Relaxed point defects in Ir3Si (I4/mcm)

Each is one defect in a periodic cell, named by the atoms that it adds and removes. Nearby atoms may have rearranged, and its site needn't be the most stable one. Unless it was free, the lattice is the bulk crystal's, which may come from another functional.

One interstitial He atom (HeIr12Si4), relaxed in r2SCAN with the lattice free:
17
Lattice="-5.3491 -0.0225 -0.0732 -0.113 0.1129 -7.9594 -5.1457 -5.5975 15.9187" pbc="T T T"
Ir -3.653 -0.931 -3.96
Ir -1.785 -0.834 0.01
Ir -4.412 -1.613 0.05
Si -5.097 -2.893 2.06
Ir -2.755 -2.772 2.061
He -1.308 -1.311 2.076
Ir -6.165 -1.826 4.046
Ir -4.253 -3.737 4.193
Ir -2.564 -2.692 6.041
Si -5.304 -2.687 6.075
Ir -8.956 -4.406 7.813
Ir -6.264 -3.691 8.01
Si -8.114 -5.248 9.948
Ir -5.105 -5.348 10.02
Ir -6.833 -4.564 11.959
Si -7.787 -5.574 13.895
Ir -5.185 -5.539 14.001
